Relaxed surfaces of V4O7 (P-1)

Miller indices refer to the conventional cell with roughly a = 5.5 Å, b = 6.8 Å, c = 7.0 Å, alpha = 64.0°, beta = 70.7°, gamma = 75.5°. A slab's termination, or an adsorbate's site, needn't be the most stable one. Unless it was free, the lattice is the bulk crystal's, which may come from another functional.

A (120) slab with OH added as an adsorbate (1 H, 43 O and 24 V atoms, net moment 35 μB), relaxed in r2SCAN+U with the first 21 atoms held:
68
Lattice="6.9662 0 0 0.4381 11.5991 0 0 0 22.7624" pbc="T T F"
O 5.907 0.656 6.191
O 5.622 5.186 6.347
O 0.505 9.554 6.292
O 1.163 6.804 6.641
O 2.387 4.18 6.799
O 7.056 2.982 6.899
O 1.436 0.464 7.014
V 0.493 4.938 6.985
O 3.656 1.639 7.119
V 7.13 10.962 7.139
V 4.124 4.939 7.211
V 5.484 2.034 7.266
V 1.862 2.318 7.362
V 1.14 8.198 7.537
V 3.554 11.307 7.545
O 2.82 9.298 7.57
V 4.551 8.372 7.72
O 5.268 10.299 7.724
O 3.833 6.596 7.928
O 4.84 3.717 8.336
O 6.351 7.913 8.382
O 6.006 1.134 8.742
O 0.535 5.157 8.821
O 0.702 10.096 8.887
O 1.799 2.464 9.083
O 1.708 7.624 9.396
O 3.171 11.372 9.372
V 5.975 9.592 9.615
O 4.197 8.633 9.651
V 2.411 9.581 9.751
V 3.52 6.744 9.861
V 6.974 6.701 9.922
O 3.059 4.897 10.028
O 5.358 6.023 10.128
V 1.343 4.072 10.22
V 4.807 4.088 10.269
V 2.414 1.217 10.514
V 5.928 1.237 10.551
O 4.158 2.18 10.576
O 5.597 11.055 10.734
O 6.578 3.176 10.796
O 6.614 8.341 11.032
O 0.677 0.703 11.252
O 0.83 5.694 11.334
O 2.325 9.736 11.597
O 1.985 2.895 11.811
O 3.49 7.05 11.834
O 4.426 4.304 12.327
O 3.129 0.515 12.43
V 3.799 2.525 12.487
V 5.298 11.147 12.531
O 5.528 1.525 12.604
V 0.259 2.599 12.651
V 6.491 8.491 12.755
O 4.76 9.326 12.876
V 1.714 11.37 12.951
V 0.795 5.881 13.129
V 4.056 6.056 13.079
O 6.969 10.358 13.086
V 2.92 8.799 13.168
O 5.953 6.636 13.289
O 1.212 7.773 13.271
O 7.056 4.001 13.507
O 0.914 1.203 13.792
O 2.351 5.393 13.752
O 2.486 10.117 14.144
O 3.692 7.431 14.458
H 2.942 7.097 14.968

A (120) slab with OH added as an adsorbate (1 H, 43 O and 24 V atoms, net moment 35 μB), relaxed in r2SCAN+U with the first 21 atoms held:
68
Lattice="6.9662 0 0 0.4381 11.5991 0 0 0 22.7624" pbc="T T F"
O 5.907 0.656 6.191
O 5.622 5.186 6.347
O 0.505 9.554 6.292
O 1.163 6.804 6.641
O 2.387 4.18 6.799
O 7.056 2.982 6.899
O 1.436 0.464 7.014
V 0.493 4.938 6.985
O 3.656 1.639 7.119
V 7.13 10.962 7.139
V 4.124 4.939 7.211
V 5.484 2.034 7.266
V 1.862 2.318 7.362
V 1.14 8.198 7.537
V 3.554 11.307 7.545
O 2.82 9.298 7.57
V 4.551 8.372 7.72
O 5.268 10.299 7.724
O 3.833 6.596 7.928
O 4.84 3.717 8.336
O 6.351 7.913 8.382
O 6.047 1.04 8.678
O 0.533 5.176 8.821
O 0.728 10.079 8.896
O 1.792 2.457 9.083
O 1.731 7.675 9.414
O 3.134 11.321 9.373
O 4.186 8.664 9.634
V 5.99 9.569 9.592
V 2.405 9.554 9.753
V 6.956 6.683 9.932
O 3.045 4.897 10.021
V 3.511 6.762 9.978
V 1.343 4.07 10.22
O 5.342 6.021 10.172
V 4.788 4.078 10.278
V 2.401 1.205 10.509
V 5.921 1.242 10.502
O 4.153 2.148 10.558
O 5.575 11.008 10.745
O 6.575 3.171 10.791
O 6.602 8.335 11.037
O 0.669 0.699 11.267
O 0.834 5.684 11.339
O 2.31 9.695 11.444
O 1.977 2.87 11.804
O 3.456 7.172 11.852
O 4.429 4.251 12.264
O 3.112 0.467 12.399
V 3.784 2.496 12.475
V 5.312 11.135 12.479
O 5.495 1.464 12.646
V 0.233 2.575 12.63
V 6.514 8.495 12.759
O 4.792 9.383 12.916
O 6.988 10.374 13.05
V 1.707 11.401 12.952
V 0.812 5.87 13.147
V 2.969 8.669 13.123
V 4.134 5.982 13.154
O 1.207 7.771 13.267
O 5.983 6.657 13.351
O 7.045 3.985 13.475
O 0.924 1.198 13.823
O 2.346 5.429 13.802
O 2.471 10.083 13.986
O 3.683 7.538 14.492
H 2.961 7.189 15.03

A (120) slab with O added as an adsorbate (43 O and 24 V atoms, net moment 34 μB), relaxed in r2SCAN+U with the first 21 atoms held:
67
Lattice="6.9662 0 0 0.4381 11.5991 0 0 0 22.7624" pbc="T T F"
O 5.907 0.656 6.191
O 5.622 5.186 6.347
O 0.505 9.554 6.292
O 1.163 6.804 6.641
O 2.387 4.18 6.799
O 7.056 2.982 6.899
O 1.436 0.464 7.014
V 0.493 4.938 6.985
O 3.656 1.639 7.119
V 7.13 10.962 7.139
V 4.124 4.939 7.211
V 5.484 2.034 7.266
V 1.862 2.318 7.362
V 1.14 8.198 7.537
V 3.554 11.307 7.545
O 2.82 9.298 7.57
V 4.551 8.372 7.72
O 5.268 10.299 7.724
O 3.833 6.596 7.928
O 4.84 3.717 8.336
O 6.351 7.913 8.382
O 5.988 1.154 8.767
O 0.52 5.155 8.829
O 0.7 10.102 8.881
O 1.797 2.467 9.082
O 1.71 7.604 9.393
O 3.177 11.382 9.364
O 4.186 8.659 9.621
V 5.97 9.586 9.644
V 2.413 9.592 9.669
V 6.965 6.68 9.941
O 3.061 4.895 10.036
V 3.505 6.776 10.046
O 5.312 6.019 10.147
V 1.35 4.073 10.243
V 4.8 4.057 10.243
V 2.394 1.211 10.515
V 5.942 1.229 10.544
O 4.158 2.134 10.567
O 6.573 3.161 10.79
O 5.642 11.059 10.784
O 6.573 8.313 11.065
O 0.646 0.745 11.263
O 0.834 5.692 11.352
O 3.309 7.274 11.622
O 2.225 9.85 11.556
O 2.018 2.869 11.796
O 4.516 4.173 12.301
O 3.097 0.484 12.442
V 3.804 2.385 12.494
O 5.534 1.48 12.598
V 5.234 11.08 12.615
V 0.292 2.558 12.667
V 6.442 8.457 12.795
V 2.823 8.751 12.88
O 4.667 9.155 12.973
V 1.687 11.308 13.007
V 0.918 5.891 13.172
O 6.885 10.297 13.164
O 1.227 7.839 13.279
O 5.96 6.593 13.421
O 0.335 3.992 13.497
V 4.472 5.4 13.612
O 0.889 1.177 13.813
O 2.778 5.789 13.752
O 2.452 10.117 14.049
O 4.783 4.571 14.92

A (120) slab (42 O and 24 V atoms, net moment 32 μB), relaxed in r2SCAN+U with the first 21 atoms held:
66
Lattice="6.9662 0 0 0.4381 11.5991 0 0 0 22.7624" pbc="T T F"
O 5.907 0.656 6.191
O 5.622 5.186 6.347
O 0.505 9.554 6.292
O 1.163 6.804 6.641
O 2.387 4.18 6.799
O 7.056 2.982 6.899
O 1.436 0.464 7.014
V 0.493 4.938 6.985
O 3.656 1.639 7.119
V 7.13 10.962 7.139
V 4.124 4.939 7.211
V 5.484 2.034 7.266
V 1.862 2.318 7.362
V 1.14 8.198 7.537
V 3.554 11.307 7.545
O 2.82 9.298 7.57
V 4.551 8.372 7.72
O 5.268 10.299 7.724
O 3.833 6.596 7.928
O 4.84 3.717 8.336
O 6.351 7.913 8.382
O 5.987 1.141 8.763
O 0.49 5.125 8.824
O 0.703 10.088 8.883
O 1.795 2.467 9.083
O 1.772 7.586 9.395
O 3.172 11.376 9.365
O 4.189 8.644 9.642
V 5.968 9.597 9.647
V 2.421 9.581 9.662
V 6.979 6.724 9.91
O 3.03 4.918 10.011
V 3.528 6.755 10.034
V 1.333 4.076 10.214
O 5.269 5.956 10.163
V 4.8 4.047 10.252
V 2.384 1.206 10.512
V 5.944 1.231 10.543
O 4.149 2.122 10.553
O 6.587 3.142 10.798
O 5.634 11.063 10.794
O 6.574 8.333 11.076
O 0.639 0.711 11.252
O 0.816 5.657 11.434
O 2.249 9.822 11.546
O 1.98 2.88 11.795
O 3.449 7.131 11.764
O 4.496 4.174 12.255
O 3.088 0.497 12.449
V 3.777 2.424 12.469
O 5.524 1.509 12.596
V 5.24 11.106 12.625
V 0.253 2.615 12.673
V 6.469 8.469 12.799
V 2.847 8.803 12.912
V 4.238 5.839 13.023
O 4.679 9.171 12.996
V 1.672 11.356 13.001
V 0.904 5.899 13.15
O 6.892 10.325 13.183
O 1.268 7.803 13.268
O 5.998 6.681 13.423
O 0.243 4.025 13.557
O 0.875 1.217 13.806
O 2.563 5.618 13.838
O 2.436 10.133 14.057

A (120) slab with O2H added as an adsorbate (1 H, 44 O and 24 V atoms, net moment 35 μB), relaxed in r2SCAN+U with the first 21 atoms held:
69
Lattice="6.9662 0 0 0.4381 11.5991 0 0 0 22.7624" pbc="T T F"
O 5.907 0.656 6.191
O 5.622 5.186 6.347
O 0.505 9.554 6.292
O 1.163 6.804 6.641
O 2.387 4.18 6.799
O 7.056 2.982 6.899
O 1.436 0.464 7.014
V 0.493 4.938 6.985
O 3.656 1.639 7.119
V 7.13 10.962 7.139
V 4.124 4.939 7.211
V 5.484 2.034 7.266
V 1.862 2.318 7.362
V 1.14 8.198 7.537
V 3.554 11.307 7.545
O 2.82 9.298 7.57
V 4.551 8.372 7.72
O 5.268 10.299 7.724
O 3.833 6.596 7.928
O 4.84 3.717 8.336
O 6.351 7.913 8.382
O 5.986 1.157 8.769
O 0.537 5.152 8.823
O 0.7 10.113 8.879
O 1.796 2.46 9.082
O 1.705 7.634 9.423
O 3.182 11.386 9.362
O 4.187 8.657 9.65
V 5.967 9.602 9.632
V 2.417 9.591 9.664
V 6.99 6.691 9.924
V 3.542 6.762 10.044
O 3.073 4.88 10.053
V 1.358 4.072 10.23
V 4.806 4.058 10.227
O 5.366 6.014 10.167
V 2.388 1.206 10.513
V 5.93 1.233 10.543
O 4.145 2.154 10.571
O 6.566 3.165 10.785
O 5.629 11.069 10.776
O 6.604 8.359 11.031
O 0.645 0.748 11.261
O 0.863 5.682 11.332
O 2.27 9.832 11.546
O 1.998 2.883 11.809
O 3.543 7.09 11.934
O 4.476 4.23 12.317
O 3.111 0.506 12.448
V 3.771 2.41 12.486
O 5.524 1.507 12.597
V 0.259 2.567 12.648
V 5.26 11.108 12.615
V 6.487 8.493 12.751
V 2.875 8.747 12.871
O 4.712 9.211 12.995
V 1.701 11.326 13.01
V 0.843 5.872 13.149
V 4.276 5.759 13.172
O 5.99 6.686 13.212
O 1.261 7.818 13.236
O 6.922 10.346 13.158
O 0.153 4.024 13.441
O 2.416 5.55 13.724
O 0.888 1.208 13.805
O 2.463 10.127 14.036
O 4.521 5.519 14.978
O 5.816 5.659 15.581
H 5.547 5.789 16.501

A (120) slab with O2H added as an adsorbate (1 H, 44 O and 24 V atoms, net moment 35 μB), relaxed in r2SCAN+U with the first 21 atoms held:
69
Lattice="6.9662 0 0 0.4381 11.5991 0 0 0 22.7624" pbc="T T F"
O 5.907 0.656 6.191
O 5.622 5.186 6.347
O 0.505 9.554 6.292
O 1.163 6.804 6.641
O 2.387 4.18 6.799
O 7.056 2.982 6.899
O 1.436 0.464 7.014
V 0.493 4.938 6.985
O 3.656 1.639 7.119
V 7.13 10.962 7.139
V 4.124 4.939 7.211
V 5.484 2.034 7.266
V 1.862 2.318 7.362
V 1.14 8.198 7.537
V 3.554 11.307 7.545
O 2.82 9.298 7.57
V 4.551 8.372 7.72
O 5.268 10.299 7.724
O 3.833 6.596 7.928
O 4.84 3.717 8.336
O 6.351 7.913 8.382
O 5.983 1.153 8.766
O 0.531 5.147 8.812
O 0.702 10.109 8.885
O 1.798 2.445 9.081
O 1.707 7.619 9.403
O 3.182 11.379 9.37
V 5.966 9.603 9.633
O 4.184 8.649 9.651
V 2.414 9.589 9.7
V 3.522 6.74 9.944
V 6.979 6.689 9.907
O 3.06 4.872 10.014
O 5.359 6.015 10.142
V 1.354 4.051 10.207
V 4.802 4.072 10.265
V 2.405 1.207 10.524
V 5.931 1.232 10.541
O 4.152 2.165 10.577
O 6.572 3.157 10.781
O 5.624 11.068 10.774
O 6.617 8.349 11.022
O 0.646 0.725 11.247
O 0.871 5.669 11.281
O 2.294 9.777 11.578
O 1.986 2.88 11.808
O 3.504 7.035 11.907
O 4.439 4.287 12.324
O 3.109 0.513 12.44
V 3.787 2.484 12.492
O 5.52 1.514 12.592
V 0.252 2.567 12.644
V 5.258 11.114 12.61
V 6.516 8.482 12.744
V 2.91 8.754 12.997
O 4.736 9.199 12.967
V 1.708 11.334 12.993
V 0.828 5.831 13.081
O 6.937 10.335 13.13
V 4.192 5.958 13.151
O 6.038 6.612 13.176
O 1.255 7.776 13.241
O 7.065 4 13.464
O 2.347 5.427 13.749
O 0.886 1.199 13.794
O 2.461 10.151 14.07
O 4.307 6.534 14.931
O 3.316 7.572 14.912
H 2.496 7.054 15.026

A (120) slab with OH added as an adsorbate (1 H, 43 O and 24 V atoms, net moment 35 μB), relaxed in r2SCAN+U with the first 21 atoms held:
68
Lattice="6.9662 0 0 0.4381 11.5991 0 0 0 22.7624" pbc="T T F"
O 5.907 0.656 6.191
O 5.622 5.186 6.347
O 0.505 9.554 6.292
O 1.163 6.804 6.641
O 2.387 4.18 6.799
O 7.056 2.982 6.899
O 1.436 0.464 7.014
V 0.493 4.938 6.985
O 3.656 1.639 7.119
V 7.13 10.962 7.139
V 4.124 4.939 7.211
V 5.484 2.034 7.266
V 1.862 2.318 7.362
V 1.14 8.198 7.537
V 3.554 11.307 7.545
O 2.82 9.298 7.57
V 4.551 8.372 7.72
O 5.268 10.299 7.724
O 3.833 6.596 7.928
O 4.84 3.717 8.336
O 6.351 7.913 8.382
O 5.997 1.148 8.763
O 0.536 5.15 8.845
O 0.702 10.108 8.881
O 1.799 2.477 9.079
O 1.693 7.626 9.415
O 3.178 11.384 9.364
O 4.182 8.656 9.638
V 5.976 9.583 9.633
V 2.414 9.595 9.668
V 3.523 6.746 9.91
O 3.067 4.893 10.033
V 7.02 6.656 10.004
V 4.83 4.049 10.235
O 5.368 6.024 10.19
V 1.357 4.096 10.269
V 2.391 1.217 10.506
V 5.938 1.223 10.536
O 4.158 2.14 10.555
O 6.581 3.149 10.776
O 5.63 11.058 10.771
O 6.6 8.35 11.061
O 0.653 0.739 11.263
O 0.844 5.697 11.448
O 2.26 9.828 11.551
O 2.012 2.884 11.794
O 3.501 7.143 11.807
O 4.509 4.215 12.232
O 3.105 0.512 12.447
V 3.791 2.435 12.466
O 5.532 1.506 12.584
V 0.274 2.565 12.642
V 5.253 11.121 12.604
V 6.459 8.491 12.777
V 4.227 5.894 12.879
V 2.854 8.781 12.901
O 4.689 9.22 12.983
V 1.694 11.341 13.007
O 6.908 10.339 13.157
O 5.868 6.694 13.288
O 1.254 7.803 13.253
V 0.874 5.927 13.445
O 0.249 3.982 13.471
O 0.893 1.197 13.817
O 2.759 5.622 13.775
O 2.442 10.125 14.056
O 0.548 5.94 15.211
H 1.286 5.641 15.752

A (120) slab with OH added as an adsorbate (1 H, 43 O and 24 V atoms, net moment 35 μB), relaxed in r2SCAN+U with the first 21 atoms held:
68
Lattice="6.9662 0 0 0.4381 11.5991 0 0 0 22.7624" pbc="T T F"
O 5.907 0.656 6.191
O 5.622 5.186 6.347
O 0.505 9.554 6.292
O 1.163 6.804 6.641
O 2.387 4.18 6.799
O 7.056 2.982 6.899
O 1.436 0.464 7.014
V 0.493 4.938 6.985
O 3.656 1.639 7.119
V 7.13 10.962 7.139
V 4.124 4.939 7.211
V 5.484 2.034 7.266
V 1.862 2.318 7.362
V 1.14 8.198 7.537
V 3.554 11.307 7.545
O 2.82 9.298 7.57
V 4.551 8.372 7.72
O 5.268 10.299 7.724
O 3.833 6.596 7.928
O 4.84 3.717 8.336
O 6.351 7.913 8.382
O 5.993 1.157 8.771
O 0.538 5.128 8.834
O 0.702 10.11 8.886
O 1.795 2.471 9.081
O 1.7 7.622 9.411
O 3.18 11.384 9.367
O 4.181 8.651 9.648
V 5.979 9.57 9.641
V 2.412 9.59 9.675
V 3.537 6.733 9.884
O 3.089 4.876 10.034
V 7.044 6.636 10.016
V 4.845 4.054 10.221
O 5.373 6.018 10.184
V 1.372 4.095 10.278
V 2.393 1.214 10.508
V 5.936 1.228 10.54
O 4.156 2.148 10.566
O 6.569 3.153 10.805
O 5.641 11.058 10.781
O 6.602 8.331 11.077
O 0.652 0.744 11.269
O 0.862 5.672 11.372
O 2.257 9.817 11.563
O 2.017 2.886 11.812
O 3.488 7.073 11.833
O 4.483 4.262 12.27
O 3.103 0.51 12.446
V 3.792 2.42 12.479
O 5.523 1.506 12.602
V 5.242 11.106 12.609
V 0.276 2.567 12.658
V 6.477 8.492 12.791
V 4.277 5.915 12.881
V 2.838 8.777 12.933
O 4.687 9.197 12.966
V 1.691 11.34 13.007
O 6.908 10.326 13.159
O 1.261 7.799 13.273
O 5.834 6.668 13.35
O 0.274 3.979 13.508
V 0.854 5.902 13.576
O 0.889 1.189 13.823
O 3.105 5.78 14.027
O 2.454 10.129 14.065
O 0.672 5.979 15.375
H 1.492 5.84 15.864

A (120) slab with OH added as an adsorbate (1 H, 43 O and 24 V atoms, net moment 35 μB), relaxed in r2SCAN+U with the first 21 atoms held:
68
Lattice="6.9662 0 0 0.4381 11.5991 0 0 0 22.7624" pbc="T T F"
O 5.907 0.656 6.191
O 5.622 5.186 6.347
O 0.505 9.554 6.292
O 1.163 6.804 6.641
O 2.387 4.18 6.799
O 7.056 2.982 6.899
O 1.436 0.464 7.014
V 0.493 4.938 6.985
O 3.656 1.639 7.119
V 7.13 10.962 7.139
V 4.124 4.939 7.211
V 5.484 2.034 7.266
V 1.862 2.318 7.362
V 1.14 8.198 7.537
V 3.554 11.307 7.545
O 2.82 9.298 7.57
V 4.551 8.372 7.72
O 5.268 10.299 7.724
O 3.833 6.596 7.928
O 4.84 3.717 8.336
O 6.351 7.913 8.382
O 6.004 1.147 8.748
O 0.526 5.144 8.834
O 0.705 10.098 8.878
O 1.799 2.491 9.073
O 1.706 7.605 9.41
O 3.182 11.392 9.363
O 4.18 8.655 9.642
V 5.976 9.58 9.641
V 2.419 9.6 9.668
O 3.031 4.821 10.001
V 7.006 6.668 9.985
V 3.517 6.766 9.956
V 4.863 4.055 10.246
O 5.344 5.995 10.159
V 1.38 4.178 10.281
V 2.421 1.242 10.502
V 5.984 1.22 10.539
O 4.203 2.159 10.538
O 6.666 3.164 10.741
O 5.662 11.071 10.76
O 6.61 8.314 11.051
O 0.689 0.739 11.243
O 0.859 5.65 11.322
O 2.266 9.831 11.545
O 2.033 2.91 11.773
O 3.489 7.099 11.817
O 4.53 4.222 12.201
O 3.135 0.526 12.423
V 3.831 2.454 12.454
O 5.571 1.522 12.563
V 0.313 2.592 12.645
V 5.278 11.12 12.6
V 6.496 8.486 12.785
V 2.869 8.762 12.885
O 4.716 9.225 12.938
V 4.284 5.894 12.99
V 1.733 11.341 12.997
O 6.935 10.344 13.151
O 1.289 7.808 13.257
O 5.892 6.743 13.352
O 0.29 4.007 13.496
V 0.881 5.92 13.636
O 0.926 1.211 13.792
O 2.934 5.682 13.969
O 2.492 10.14 14.035
O 0.644 6.013 15.42
H 1.46 5.858 15.911

A (120) slab (42 O and 24 V atoms, net moment 36 μB), relaxed in r2SCAN+U with the first 21 atoms held:
66
Lattice="6.9662 0 0 0.4381 11.5991 0 0 0 22.7624" pbc="T T F"
O 5.907 0.656 6.191
O 5.622 5.186 6.347
O 0.505 9.554 6.292
O 1.163 6.804 6.641
O 2.387 4.18 6.799
O 7.056 2.982 6.899
O 1.436 0.464 7.014
V 0.493 4.938 6.985
O 3.656 1.639 7.119
V 7.13 10.962 7.139
V 4.124 4.939 7.211
V 5.484 2.034 7.266
V 1.862 2.318 7.362
V 1.14 8.198 7.537
V 3.554 11.307 7.545
O 2.82 9.298 7.57
V 4.551 8.372 7.72
O 5.268 10.299 7.724
O 3.833 6.596 7.928
O 4.84 3.717 8.336
O 6.351 7.913 8.382
O 5.98 1.17 8.787
O 0.471 5.126 8.817
O 0.7 10.103 8.896
O 1.768 2.458 9.085
O 1.751 7.627 9.409
O 3.176 11.38 9.374
O 4.198 8.637 9.659
V 2.428 9.578 9.681
V 5.969 9.601 9.657
V 3.498 6.723 9.9
O 3.006 4.879 9.975
V 6.974 6.728 9.969
V 1.325 4.085 10.216
V 4.791 4.084 10.215
O 5.269 6.001 10.252
V 2.366 1.21 10.512
V 5.925 1.262 10.551
O 4.127 2.165 10.572
O 6.564 3.171 10.838
O 5.63 11.085 10.805
O 6.572 8.376 11.116
O 0.633 0.738 11.268
O 0.837 5.671 11.39
O 2.228 9.81 11.586
O 1.975 2.902 11.831
O 3.427 7.088 11.891
O 4.435 4.27 12.263
O 3.077 0.522 12.463
V 3.754 2.431 12.481
O 5.504 1.544 12.62
V 5.216 11.128 12.627
V 0.248 2.629 12.695
V 6.432 8.51 12.827
V 4.218 5.913 12.887
V 2.803 8.791 12.971
O 4.642 9.209 13.02
V 1.652 11.36 13.011
V 0.844 5.876 13.201
O 6.871 10.348 13.192
O 5.828 6.639 13.361
O 1.211 7.779 13.371
O 0.254 4.027 13.626
O 0.858 1.224 13.818
O 3.013 5.732 14.013
O 2.4 10.152 14.087

A (120) slab with O added as an adsorbate (43 O and 24 V atoms, net moment 34 μB), relaxed in r2SCAN+U with the first 21 atoms held:
67
Lattice="6.9662 0 0 0.4381 11.5991 0 0 0 22.7624" pbc="T T F"
O 5.907 0.656 6.191
O 5.622 5.186 6.347
O 0.505 9.554 6.292
O 1.163 6.804 6.641
O 2.387 4.18 6.799
O 7.056 2.982 6.899
O 1.436 0.464 7.014
V 0.493 4.938 6.985
O 3.656 1.639 7.119
V 7.13 10.962 7.139
V 4.124 4.939 7.211
V 5.484 2.034 7.266
V 1.862 2.318 7.362
V 1.14 8.198 7.537
V 3.554 11.307 7.545
O 2.82 9.298 7.57
V 4.551 8.372 7.72
O 5.268 10.299 7.724
O 3.833 6.596 7.928
O 4.84 3.717 8.336
O 6.351 7.913 8.382
O 5.999 1.158 8.756
O 0.518 5.135 8.824
O 0.704 10.099 8.881
O 1.798 2.484 9.072
O 1.705 7.603 9.404
O 3.183 11.389 9.366
O 4.181 8.656 9.644
V 5.978 9.578 9.648
V 2.418 9.597 9.673
O 3.032 4.818 9.996
V 6.999 6.655 9.975
V 3.512 6.767 9.953
V 4.858 4.052 10.247
O 5.336 5.994 10.156
V 1.379 4.18 10.275
V 2.422 1.24 10.502
V 5.991 1.222 10.549
O 4.202 2.16 10.544
O 6.667 3.169 10.757
O 5.667 11.072 10.773
O 6.617 8.306 11.06
O 0.69 0.728 11.236
O 0.866 5.655 11.271
O 2.267 9.811 11.556
O 2.026 2.915 11.781
O 3.494 7.105 11.825
O 4.536 4.222 12.21
O 3.137 0.526 12.422
V 3.829 2.452 12.459
O 5.577 1.534 12.569
V 5.28 11.114 12.614
V 0.311 2.637 12.666
V 6.503 8.47 12.791
V 2.865 8.763 12.914
V 4.261 5.889 12.983
O 4.72 9.209 12.961
V 1.729 11.352 12.996
O 6.937 10.336 13.151
O 1.284 7.805 13.333
O 5.918 6.7 13.352
O 0.298 4.038 13.543
O 0.923 1.228 13.782
O 2.864 5.651 13.906
V 0.858 5.949 13.896
O 2.497 10.157 14.038
O 0.64 6.017 15.445

A (120) slab with O added as an adsorbate (43 O and 24 V atoms, net moment 34 μB), relaxed in r2SCAN+U with the first 21 atoms held:
67
Lattice="6.9662 0 0 0.4381 11.5991 0 0 0 22.7624" pbc="T T F"
O 5.907 0.656 6.191
O 5.622 5.186 6.347
O 0.505 9.554 6.292
O 1.163 6.804 6.641
O 2.387 4.18 6.799
O 7.056 2.982 6.899
O 1.436 0.464 7.014
V 0.493 4.938 6.985
O 3.656 1.639 7.119
V 7.13 10.962 7.139
V 4.124 4.939 7.211
V 5.484 2.034 7.266
V 1.862 2.318 7.362
V 1.14 8.198 7.537
V 3.554 11.307 7.545
O 2.82 9.298 7.57
V 4.551 8.372 7.72
O 5.268 10.299 7.724
O 3.833 6.596 7.928
O 4.84 3.717 8.336
O 6.351 7.913 8.382
O 5.989 1.168 8.779
O 0.531 5.112 8.828
O 0.702 10.111 8.888
O 1.789 2.475 9.082
O 1.702 7.623 9.406
O 3.179 11.384 9.369
V 5.98 9.568 9.646
O 4.181 8.65 9.65
V 2.411 9.587 9.678
V 3.539 6.731 9.881
O 3.097 4.878 10.031
V 7.047 6.622 10.008
V 4.845 4.056 10.217
O 5.374 6.02 10.174
V 1.371 4.107 10.289
V 2.385 1.216 10.505
V 5.933 1.233 10.548
O 4.148 2.153 10.57
O 6.56 3.16 10.822
O 5.641 11.059 10.788
O 6.604 8.323 11.085
O 0.649 0.741 11.269
O 0.88 5.672 11.337
O 2.254 9.795 11.569
O 2.004 2.893 11.816
O 3.493 7.07 11.841
O 4.474 4.265 12.274
O 3.096 0.509 12.443
V 3.782 2.416 12.48
O 5.519 1.515 12.608
V 5.239 11.103 12.615
V 0.268 2.603 12.67
V 6.472 8.478 12.795
V 4.254 5.906 12.887
V 2.829 8.776 12.954
O 4.681 9.19 12.978
V 1.681 11.351 13.004
O 6.902 10.32 13.157
O 1.244 7.79 13.33
O 5.842 6.645 13.368
O 0.282 4.01 13.537
O 0.881 1.204 13.814
V 0.835 5.927 13.811
O 3.036 5.751 13.989
O 2.446 10.14 14.063
O 0.663 5.967 15.366

A (120) slab (42 O and 24 V atoms, net moment 36 μB), relaxed in r2SCAN+U with the first 21 atoms held:
66
Lattice="6.9662 0 0 0.4381 11.5991 0 0 0 22.7624" pbc="T T F"
O 5.907 0.656 6.191
O 5.622 5.186 6.347
O 0.505 9.554 6.292
O 1.163 6.804 6.641
O 2.387 4.18 6.799
O 7.056 2.982 6.899
O 1.436 0.464 7.014
V 0.493 4.938 6.985
O 3.656 1.639 7.119
V 7.13 10.962 7.139
V 4.124 4.939 7.211
V 5.484 2.034 7.266
V 1.862 2.318 7.362
V 1.14 8.198 7.537
V 3.554 11.307 7.545
O 2.82 9.298 7.57
V 4.551 8.372 7.72
O 5.268 10.299 7.724
O 3.833 6.596 7.928
O 4.84 3.717 8.336
O 6.351 7.913 8.382
O 5.987 1.151 8.761
O 0.506 5.11 8.819
O 0.701 10.098 8.882
O 1.773 2.477 9.088
O 1.755 7.616 9.395
O 3.185 11.393 9.362
O 4.194 8.668 9.643
V 2.424 9.594 9.669
V 5.967 9.601 9.652
V 6.996 6.73 9.946
V 3.524 6.766 9.942
O 2.984 4.803 10.012
V 1.366 4.124 10.227
O 5.274 5.923 10.169
V 4.827 4.067 10.252
V 2.393 1.22 10.512
V 5.962 1.232 10.543
O 4.168 2.16 10.549
O 6.643 3.146 10.777
O 5.64 11.078 10.785
O 6.56 8.354 11.091
O 0.659 0.716 11.24
O 0.829 5.626 11.36
O 2.261 9.828 11.556
O 1.998 2.895 11.797
O 3.479 7.113 11.839
O 4.512 4.217 12.252
O 3.108 0.52 12.444
V 3.792 2.443 12.462
O 5.54 1.52 12.578
V 5.247 11.114 12.622
V 0.272 2.604 12.668
V 6.465 8.492 12.809
V 2.837 8.785 12.925
V 4.2 5.881 12.957
O 4.684 9.2 13.025
V 1.696 11.348 12.999
V 0.866 5.874 13.199
O 6.903 10.338 13.172
O 1.261 7.825 13.286
O 5.93 6.632 13.374
O 0.225 3.992 13.568
O 0.889 1.21 13.802
O 2.709 5.626 13.825
O 2.448 10.147 14.065

A (120) slab with O2H added as an adsorbate (1 H, 44 O and 24 V atoms, net moment 35 μB), relaxed in r2SCAN+U with the first 21 atoms held:
69
Lattice="6.9662 0 0 0.4381 11.5991 0 0 0 22.7624" pbc="T T F"
O 5.907 0.656 6.191
O 5.622 5.186 6.347
O 0.505 9.554 6.292
O 1.163 6.804 6.641
O 2.387 4.18 6.799
O 7.056 2.982 6.899
O 1.436 0.464 7.014
V 0.493 4.938 6.985
O 3.656 1.639 7.119
V 7.13 10.962 7.139
V 4.124 4.939 7.211
V 5.484 2.034 7.266
V 1.862 2.318 7.362
V 1.14 8.198 7.537
V 3.554 11.307 7.545
O 2.82 9.298 7.57
V 4.551 8.372 7.72
O 5.268 10.299 7.724
O 3.833 6.596 7.928
O 4.84 3.717 8.336
O 6.351 7.913 8.382
O 5.996 1.149 8.763
O 0.533 5.148 8.844
O 0.702 10.108 8.882
O 1.801 2.477 9.08
O 1.694 7.625 9.413
O 3.178 11.385 9.363
O 4.18 8.658 9.637
V 5.975 9.583 9.638
V 2.413 9.596 9.672
V 3.521 6.747 9.913
O 3.067 4.891 10.032
V 7.013 6.663 9.995
V 4.832 4.048 10.232
O 5.365 6.023 10.183
V 1.36 4.097 10.268
V 2.397 1.219 10.509
V 5.945 1.224 10.538
O 4.164 2.14 10.555
O 6.586 3.15 10.777
O 5.637 11.061 10.776
O 6.604 8.345 11.064
O 0.658 0.738 11.264
O 0.843 5.692 11.44
O 2.26 9.824 11.556
O 2.01 2.888 11.797
O 3.493 7.145 11.801
O 4.526 4.212 12.217
O 3.109 0.512 12.445
V 3.795 2.439 12.469
O 5.537 1.509 12.588
V 5.258 11.12 12.609
V 0.274 2.573 12.65
V 6.472 8.485 12.784
V 4.246 5.895 12.868
V 2.86 8.781 12.911
O 4.7 9.218 12.987
V 1.698 11.342 13.008
O 6.918 10.34 13.161
O 5.863 6.701 13.273
O 1.269 7.8 13.273
V 0.932 5.902 13.396
O 0.252 3.987 13.495
O 0.895 1.199 13.817
O 2.777 5.611 13.756
O 2.454 10.136 14.059
O 0.58 5.983 15.201
O 1.527 6.695 15.977
H 1.082 6.675 16.837
